Relaxed structures: I4/mmm MoSi2(101) on 6H SiC(10-10)

7 cells of MoSi2(101) on 2 of SiC(10-10), with [13-1] along [1-210]; the film is strained by +3.1% and −4.8% in the plane and +0.9% along its normal. The learned potential PET-MAD placed the film on the substrate, for up to three pairs of terminations. DFT then relaxed up to 6 Å on each side of the interface, with the rest of the substrate held and the rest of the film rigid, and the same atoms of each slab alone.

The strained slab of I4/mmm MoSi2(101) alone (28 Mo and 56 Si atoms), relaxed in r2SCAN+rVV10:
84
Lattice="-6.1485 0 0 -3.0743 -15.0858 0 0 0 24" pbc="T T F"
Si -5.886 -12.976 6.623
Si -3.691 -10.821 6.623
Si -7.643 -8.666 6.623
Si -5.447 -6.511 6.623
Si -3.251 -4.356 6.623
Si -1.055 -2.201 6.623
Si -5.008 -0.046 6.623
Mo -3.566 -13.247 7.574
Mo -7.519 -11.092 7.574
Mo -5.323 -8.936 7.574
Mo -3.127 -6.781 7.574
Mo -7.079 -4.626 7.574
Mo -4.883 -2.471 7.574
Mo -2.687 -0.316 7.574
Si -7.412 -13.53 8.476
Si -5.216 -11.375 8.476
Si -3.02 -9.22 8.476
Si -6.973 -7.065 8.476
Si -4.777 -4.91 8.476
Si -2.581 -2.755 8.476
Si -0.385 -0.599 8.476
Si -5.081 -13.856 9.489
Si -2.885 -11.701 9.489
Si -6.837 -9.546 9.489
Si -4.641 -7.391 9.489
Si -2.446 -5.236 9.489
Si -6.398 -3.081 9.489
Si -4.202 -0.925 9.489
Mo -8.903 -14.162 10.512
Mo -6.707 -12.007 10.512
Mo -4.511 -9.852 10.512
Mo -2.315 -7.697 10.512
Mo -6.267 -5.541 10.512
Mo -4.072 -3.386 10.512
Mo -1.876 -1.231 10.512
Si -6.577 -14.469 11.494
Si -4.381 -12.314 11.494
Si -2.186 -10.159 11.494
Si -6.138 -8.004 11.494
Si -3.942 -5.848 11.494
Si -1.746 -3.693 11.494
Si -5.699 -1.538 11.494
Si -4.253 -14.798 12.493
Si -8.205 -12.643 12.493
Si -6.009 -10.488 12.493
Si -3.813 -8.333 12.493
Si -1.618 -6.178 12.493
Si -5.57 -4.023 12.493
Si -3.374 -1.868 12.493
Mo -5.886 -12.942 13.472
Mo -3.69 -10.787 13.472
Mo -7.643 -8.632 13.472
Mo -5.447 -6.476 13.472
Mo -3.251 -4.321 13.472
Mo -1.055 -2.166 13.472
Mo -5.008 -0.011 13.472
Si -3.568 -13.231 14.495
Si -7.52 -11.076 14.495
Si -5.324 -8.921 14.495
Si -3.128 -6.766 14.495
Si -7.081 -4.611 14.495
Si -4.885 -2.456 14.495
Si -2.689 -0.3 14.495
Si -7.397 -13.553 15.487
Si -5.201 -11.398 15.487
Si -3.005 -9.243 15.487
Si -6.958 -7.088 15.487
Si -4.762 -4.933 15.487
Si -2.566 -2.778 15.487
Si -0.37 -0.623 15.487
Mo -5.085 -13.834 16.385
Mo -2.889 -11.678 16.385
Mo -6.842 -9.523 16.385
Mo -4.646 -7.368 16.385
Mo -2.45 -5.213 16.385
Mo -6.403 -3.058 16.385
Mo -4.207 -0.903 16.385
Si -8.905 -14.129 17.344
Si -6.709 -11.973 17.344
Si -4.513 -9.818 17.344
Si -2.317 -7.663 17.344
Si -6.269 -5.508 17.344
Si -4.074 -3.353 17.344
Si -1.878 -1.198 17.344

The interface (84 C, 28 Mo and 140 Si atoms), relaxed in r2SCAN+rVV10:
252
Lattice="-6.1485 0 0 -3.0743 -15.0858 0 0 0 43.2" pbc="T T F"
Si -7.685 -10.041 6.691
Si -4.61 -10.041 6.691
C -4.612 -3.165 6.714
C -1.537 -3.165 6.714
C -7.689 -8.257 6.831
C -4.615 -8.257 6.831
Si -4.616 -4.886 6.96
Si -1.542 -4.886 6.96
Si -6.152 -7.607 7.513
Si -3.078 -7.607 7.513
C -6.153 -5.708 7.546
C -3.079 -5.708 7.546
C -6.148 -13.239 7.725
C -3.074 -13.239 7.725
Si -6.15 -14.954 7.851
Si -3.076 -14.954 7.851
Si -7.685 -12.57 8.425
Si -4.611 -12.57 8.425
Si -4.612 -2.55 8.423
Si -1.538 -2.55 8.423
C -7.684 -10.707 8.494
C -4.61 -10.707 8.494
C -4.612 -0.673 8.453
C -1.538 -0.673 8.453
Si -6.147 -10.055 9.358
Si -3.073 -10.055 9.358
C -6.15 -8.174 9.37
C -3.076 -8.174 9.37
Si -6.15 -5.021 9.386
Si -3.076 -5.021 9.386
C -6.149 -3.142 9.363
C -3.075 -3.142 9.363
Si -7.688 -7.559 10.24
Si -4.613 -7.559 10.24
C -4.612 -5.658 10.243
C -1.538 -5.658 10.243
Si -7.686 -15.053 10.283
Si -4.612 -15.053 10.283
C -7.686 -13.183 10.273
C -4.612 -13.183 10.273
Si -6.149 -12.563 11.136
Si -3.075 -12.563 11.136
C -6.148 -10.677 11.142
C -3.074 -10.677 11.142
Si -6.149 -2.519 11.134
Si -3.075 -2.519 11.134
C -6.149 -0.635 11.133
C -3.075 -0.635 11.133
Si -7.686 -10.055 12.026
Si -4.611 -10.055 12.026
C -7.686 -8.17 12.026
C -4.611 -8.17 12.026
Si -4.611 -5.024 12.026
Si -1.537 -5.024 12.026
C -4.611 -3.138 12.026
C -1.537 -3.138 12.026
Si -6.148 -15.082 12.913
Si -3.074 -15.082 12.913
C -6.149 -13.191 12.913
C -3.074 -13.191 12.913
Si -6.148 -7.539 12.913
Si -3.074 -7.539 12.913
C -6.148 -5.648 12.913
C -3.074 -5.648 12.913
Si -7.686 -12.566 13.801
Si -4.611 -12.566 13.801
C -7.686 -10.681 13.801
C -4.611 -10.681 13.801
Si -4.611 -2.512 13.801
Si -1.537 -2.512 13.801
C -4.611 -0.627 13.801
C -1.537 -0.627 13.801
Si -6.148 -10.055 14.688
Si -3.074 -10.055 14.688
C -6.148 -8.17 14.688
C -3.074 -8.17 14.688
Si -6.148 -5.024 14.688
Si -3.074 -5.024 14.688
C -6.148 -3.138 14.688
C -3.074 -3.138 14.688
Si -7.686 -15.082 15.576
Si -4.611 -15.082 15.576
C -7.686 -13.191 15.576
C -4.611 -13.191 15.576
Si -4.611 -7.539 15.576
Si -1.537 -7.539 15.576
C -4.611 -5.648 15.576
C -1.537 -5.648 15.576
Si -6.149 -12.566 16.463
Si -3.074 -12.566 16.463
C -6.148 -10.681 16.463
C -3.074 -10.681 16.463
Si -6.148 -2.512 16.463
Si -3.074 -2.512 16.463
C -6.148 -0.627 16.463
C -3.074 -0.627 16.463
Si -7.686 -10.055 17.351
Si -4.611 -10.055 17.351
C -7.686 -8.17 17.351
C -4.611 -8.17 17.351
Si -4.611 -5.024 17.351
Si -1.537 -5.024 17.351
C -4.611 -3.138 17.351
C -1.537 -3.138 17.351
Si -6.148 -15.082 18.238
Si -3.074 -15.082 18.238
C -6.149 -13.191 18.238
C -3.074 -13.191 18.238
Si -6.148 -7.539 18.238
Si -3.074 -7.539 18.238
C -6.148 -5.648 18.238
C -3.074 -5.648 18.238
Si -7.686 -12.566 19.125
Si -4.611 -12.566 19.125
C -7.686 -10.681 19.125
C -4.611 -10.681 19.125
Si -4.611 -2.512 19.125
Si -1.537 -2.512 19.125
C -4.611 -0.627 19.125
C -1.537 -0.627 19.125
Si -6.146 -10.047 20.024
Si -3.069 -10.038 20.012
C -6.129 -8.165 20.04
C -3.058 -8.161 20.043
Si -6.146 -5.034 20.035
Si -3.065 -5.033 20.041
C -6.152 -3.148 19.988
C -3.071 -3.142 20.014
Si -7.699 -15.083 20.885
Si -4.638 -15.078 20.885
C -7.695 -13.188 20.885
C -4.633 -13.186 20.868
Si -7.657 -7.531 20.941
Si -4.592 -7.534 20.948
C -4.607 -5.645 20.949
C -1.524 -5.651 20.958
Si -3.098 -12.541 21.71
Si -6.168 -2.529 21.735
C -6.174 -0.637 21.741
Si -6.155 -12.557 21.757
C -6.144 -10.674 21.823
C -3.053 -10.661 21.797
Si -3.078 -2.513 21.786
C -3.1 -0.625 21.791
C -1.547 -3.176 22.645
C -4.626 -3.126 22.616
Si -4.579 -10.075 22.689
Si -7.681 -10.026 22.748
C -7.622 -8.151 22.745
C -4.57 -8.196 22.773
Si -4.587 -5.013 22.756
Si -1.548 -5.045 22.786
C -3.14 -13.17 23.422
Si -3.136 -15.041 23.471
C -6.179 -13.193 23.516
Si -3.019 -7.482 23.603
C -6.116 -5.618 23.65
C -3.087 -5.649 23.645
Si -3.13 0 23.574
Si -6.078 -7.518 23.732
Si -7.761 -12.521 24.314
Si -4.928 -2.361 24.302
Si -4.635 -12.653 24.41
Si -1.205 -2.569 24.362
C -1.565 -0.64 24.352
C -4.579 -10.751 24.526
C -7.663 -10.679 24.52
C -4.716 -0.494 24.452
Si -6.118 -10.058 25.268
Si -5.804 -5.396 25.536
Si -3.722 -9.437 25.568
Si -1.968 -7.668 25.823
Si -3.513 -3.296 25.854
Si -8.077 -14.047 25.967
Si -1.254 -0.94 26.154
Mo -5.716 -7.858 26.485
Mo -3.862 -12.04 26.739
Mo -3.466 -5.643 26.65
Mo -1.226 -3.424 26.765
Mo -7.908 -10.006 26.877
Mo -5.072 -1.266 26.855
Mo -5.901 -14.277 26.989
Si -7.275 -5.899 27.553
Si -5.508 -10.295 27.717
Si -3.378 -8.081 27.733
Si -5.058 -3.775 27.686
Si -3.58 -14.47 27.789
Si -7.636 -12.407 27.769
Si -2.832 -1.661 27.779
Si -7.127 -8.379 28.643
Si -4.946 -6.253 28.609
Si -5.321 -12.682 28.735
Si -2.727 -4.13 28.653
Si -0.498 -1.954 28.729
Si -7.49 -14.88 28.804
Si -3.19 -10.575 28.794
Mo -6.987 -10.858 29.729
Mo -4.817 -8.707 29.686
Mo -2.612 -6.559 29.674
Mo -6.548 -4.429 29.68
Mo -4.338 -2.26 29.74
Mo -3.015 -13.004 29.756
Mo -2.12 -0.093 29.77
Si -6.838 -13.316 30.746
Si -4.672 -11.165 30.742
Si -2.47 -8.985 30.712
Si -6.431 -6.846 30.68
Si -4.229 -4.714 30.696
Si -2.02 -2.563 30.713
Si -5.968 -0.406 30.749
Si -4.529 -13.655 31.709
Si -8.481 -11.5 31.709
Si -6.285 -9.345 31.709
Si -4.089 -7.189 31.709
Si -1.893 -5.034 31.709
Si -5.846 -2.879 31.709
Si -3.65 -0.724 31.709
Mo -8.358 -13.954 32.689
Mo -6.162 -11.798 32.689
Mo -3.966 -9.643 32.689
Mo -1.77 -7.488 32.689
Mo -5.723 -5.333 32.689
Mo -3.527 -3.178 32.689
Mo -1.331 -1.023 32.689
Si -6.039 -14.243 33.712
Si -3.844 -12.088 33.712
Si -7.796 -9.933 33.712
Si -5.6 -7.777 33.712
Si -3.404 -5.622 33.712
Si -1.208 -3.467 33.712
Si -5.161 -1.312 33.712
Si -3.72 -14.565 34.704
Si -7.673 -12.41 34.704
Si -5.477 -10.255 34.704
Si -3.281 -8.1 34.704
Si -7.234 -5.944 34.704
Si -5.038 -3.789 34.704
Si -2.842 -1.634 34.704
Mo -7.557 -14.845 35.601
Mo -5.361 -12.69 35.601
Mo -3.165 -10.535 35.601
Mo -7.118 -8.38 35.601
Mo -4.922 -6.225 35.601
Mo -2.726 -4.07 35.601
Mo -0.53 -1.915 35.601
Si -3.032 -12.985 36.56
Si -6.985 -10.83 36.56
Si -4.789 -8.675 36.56
Si -2.593 -6.52 36.56
Si -6.545 -4.365 36.56
Si -4.349 -2.21 36.56
Si -2.154 -0.054 36.56

The interface (84 C, 28 Mo and 140 Si atoms), relaxed in r2SCAN+rVV10:
252
Lattice="-6.1485 0 0 -3.0743 -15.0858 0 0 0 44.8" pbc="T T F"
Si -6.157 -2.299 7
Si -3.083 -2.299 7
C -4.618 -3.287 7.575
C -1.543 -3.287 7.575
Si -4.619 -5.105 7.821
Si -1.544 -5.105 7.821
C -7.687 -9.13 8.322
C -4.613 -9.13 8.322
C -6.155 -5.978 8.293
C -3.081 -5.978 8.293
Si -6.147 -15.07 8.528
Si -3.073 -15.07 8.528
C -6.15 -13.272 8.527
C -3.076 -13.272 8.527
Si -6.151 -8.078 8.55
Si -3.077 -8.078 8.55
Si -7.688 -12.504 9.131
Si -4.613 -12.504 9.131
C -7.687 -10.386 9.243
C -4.613 -10.386 9.243
Si -4.612 -2.561 9.414
Si -1.537 -2.561 9.414
C -4.61 -0.69 9.355
C -1.536 -0.69 9.355
Si -6.15 -10.034 10.329
Si -3.075 -10.034 10.329
Si -6.149 -5.09 10.29
Si -3.075 -5.09 10.29
C -6.148 -3.205 10.254
C -3.074 -3.205 10.254
C -6.148 -8.171 10.406
C -3.074 -8.171 10.406
Si -7.685 -15.025 11.127
Si -4.61 -15.025 11.127
C -7.685 -13.123 11.082
C -4.611 -13.123 11.082
C -4.612 -5.673 11.143
C -1.537 -5.673 11.143
Si -7.686 -7.56 11.203
Si -4.612 -7.56 11.203
Si -6.149 -12.573 12.009
Si -3.074 -12.573 12.009
C -6.148 -0.611 12.018
C -3.073 -0.611 12.018
C -6.149 -10.698 12.063
C -3.074 -10.698 12.063
Si -6.149 -2.501 12.055
Si -3.075 -2.501 12.055
Si -7.686 -10.055 12.938
Si -4.611 -10.055 12.938
C -7.686 -8.17 12.938
C -4.611 -8.17 12.938
Si -4.611 -5.024 12.938
Si -1.537 -5.024 12.938
C -4.611 -3.138 12.938
C -1.537 -3.138 12.938
Si -6.148 -15.082 13.825
Si -3.074 -15.082 13.825
C -6.149 -13.191 13.825
C -3.074 -13.191 13.825
Si -6.148 -7.539 13.825
Si -3.074 -7.539 13.825
C -6.148 -5.648 13.825
C -3.074 -5.648 13.825
Si -7.686 -12.566 14.712
Si -4.611 -12.566 14.712
C -7.686 -10.681 14.712
C -4.611 -10.681 14.712
Si -4.611 -2.512 14.712
Si -1.537 -2.512 14.712
C -4.611 -0.627 14.712
C -1.537 -0.627 14.712
Si -6.148 -10.055 15.6
Si -3.074 -10.055 15.6
C -6.148 -8.17 15.6
C -3.074 -8.17 15.6
Si -6.148 -5.024 15.6
Si -3.074 -5.024 15.6
C -6.148 -3.138 15.6
C -3.074 -3.138 15.6
Si -7.686 -15.082 16.488
Si -4.611 -15.082 16.488
C -7.686 -13.191 16.488
C -4.611 -13.191 16.488
Si -4.611 -7.539 16.488
Si -1.537 -7.539 16.488
C -4.611 -5.648 16.488
C -1.537 -5.648 16.488
Si -6.149 -12.566 17.375
Si -3.074 -12.566 17.375
C -6.148 -10.681 17.375
C -3.074 -10.681 17.375
Si -6.148 -2.512 17.375
Si -3.074 -2.512 17.375
C -6.148 -0.627 17.375
C -3.074 -0.627 17.375
Si -7.686 -10.055 18.262
Si -4.611 -10.055 18.262
C -7.686 -8.17 18.262
C -4.611 -8.17 18.262
Si -4.611 -5.024 18.262
Si -1.537 -5.024 18.262
C -4.611 -3.138 18.262
C -1.537 -3.138 18.262
Si -6.148 -15.082 19.15
Si -3.074 -15.082 19.15
C -6.149 -13.191 19.15
C -3.074 -13.191 19.15
Si -6.148 -7.539 19.15
Si -3.074 -7.539 19.15
C -6.148 -5.648 19.15
C -3.074 -5.648 19.15
Si -7.686 -12.566 20.037
Si -4.611 -12.566 20.037
C -7.686 -10.681 20.037
C -4.611 -10.681 20.037
Si -4.611 -2.512 20.037
Si -1.537 -2.512 20.037
C -4.611 -0.627 20.037
C -1.537 -0.627 20.037
Si -6.154 -10.054 20.879
Si -3.076 -10.049 20.875
C -6.135 -8.168 20.915
C -3.062 -8.165 20.904
Si -6.13 -4.997 20.937
Si -3.069 -5 20.946
C -6.154 -3.12 20.939
C -3.061 -3.124 20.933
C -7.695 -13.217 21.807
C -4.624 -13.211 21.817
Si -7.675 -7.507 21.771
Si -4.589 -7.502 21.779
C -4.605 -5.641 21.839
C -1.514 -5.632 21.828
Si -4.629 -0.03 21.874
Si -1.556 -0.027 21.862
C -6.177 -10.699 22.608
C -3.096 -10.697 22.606
Si -6.169 -12.607 22.702
Si -3.079 -12.596 22.689
Si -6.112 -2.527 22.783
Si -3.089 -2.543 22.768
C -3.087 -0.654 22.797
C -6.183 -0.637 22.792
Si -7.718 -10.049 23.432
Si -4.638 -10.032 23.405
C -7.667 -8.157 23.518
C -4.564 -8.15 23.543
C -4.596 -3.194 23.542
Si -1.489 -5.046 23.629
Si -4.593 -4.998 23.671
C -1.515 -3.168 23.655
Si -6.112 -7.558 24.433
C -6.178 -13.251 24.508
C -3.079 -13.184 24.476
Si -3.016 -7.553 24.465
C -3.038 -5.676 24.51
C -6.112 -5.65 24.642
Si -0.095 -0.044 24.628
Si -3.149 -0.123 24.654
C -4.731 -10.606 25.129
Si -4.648 -12.517 25.236
C -7.735 -10.615 25.167
Si -7.666 -12.521 25.452
Si -1.642 -2.664 25.49
C -4.746 -0.558 25.533
C -1.621 -0.738 25.679
Si -6.26 -9.583 25.767
Si -3.169 -10.153 26.009
Si -2.812 -4.865 26.189
Si -6.21 -4.745 26.468
Si -2.277 -8.196 27.029
Si -7.479 -14.947 27.136
Si -3.682 -12.743 27.358
Si -5.786 -10.88 27.585
Mo -6.132 -1.912 27.715
Mo -5.167 -14.809 28.044
Mo -4.176 -3.926 28.016
Mo -7.467 -12.662 28.145
Mo -5.928 -8.434 28.091
Mo -1.837 -6.075 28.142
Mo -3.546 -10.438 28.36
Si -5.687 -5.833 28.948
Si -1.739 -3.641 28.877
Si -3.82 -1.576 28.916
Si -9.062 -14.52 29.015
Si -3.576 -7.921 29.048
Si -5.146 -12.426 29.232
Si -7.441 -10.085 29.161
Si -1.502 -1.275 29.911
Si -6.773 -14.215 30.021
Si -7.327 -7.662 30.05
Si -3.378 -5.476 29.975
Si -5.58 -3.356 29.979
Si -2.829 -12.044 30.113
Si -5.128 -9.8 30.131
Mo -7.174 -5.187 31.021
Mo -3.2 -3.059 31.001
Mo -5.36 -0.943 31.004
Mo -4.476 -13.903 31.079
Mo -6.703 -11.708 31.101
Mo -2.78 -9.509 31.107
Mo -4.991 -7.345 31.062
Si -2.651 -7.058 32.03
Si -4.841 -4.912 32.01
Si -0.881 -2.771 32.016
Si -3.046 -0.64 32.028
Si -8.318 -13.57 32.057
Si -4.382 -11.403 32.067
Si -6.602 -9.217 32.063
Si -6.019 -13.217 33.039
Si -8.214 -11.062 33.039
Si -4.262 -8.907 33.039
Si -6.458 -6.752 33.039
Si -2.505 -4.597 33.039
Si -4.701 -2.442 33.039
Si -0.748 -0.286 33.039
Mo -7.652 -15.074 34.018
Mo -3.699 -12.919 34.018
Mo -5.895 -10.764 34.018
Mo -1.943 -8.608 34.018
Mo -4.138 -6.453 34.018
Mo -6.334 -4.298 34.018
Mo -2.382 -2.143 34.018
Si -5.334 -14.784 35.041
Si -7.529 -12.629 35.041
Si -3.577 -10.474 35.041
Si -5.773 -8.319 35.041
Si -1.82 -6.164 35.041
Si -4.016 -4.009 35.041
Si -6.212 -1.854 35.041
Si -3.014 -14.462 36.033
Si -5.21 -12.307 36.033
Si -7.406 -10.152 36.033
Si -3.454 -7.997 36.033
Si -5.649 -5.842 36.033
Si -1.697 -3.687 36.033
Si -3.893 -1.532 36.033
Mo -6.851 -14.182 36.931
Mo -2.899 -12.027 36.931
Mo -5.094 -9.872 36.931
Mo -7.29 -7.717 36.931
Mo -3.338 -5.561 36.931
Mo -5.534 -3.406 36.931
Mo -1.581 -1.251 36.931
Si -4.522 -13.887 37.889
Si -6.718 -11.732 37.889
Si -2.765 -9.577 37.889
Si -4.961 -7.422 37.889
Si -7.157 -5.266 37.889
Si -3.204 -3.111 37.889
Si -5.4 -0.956 37.889
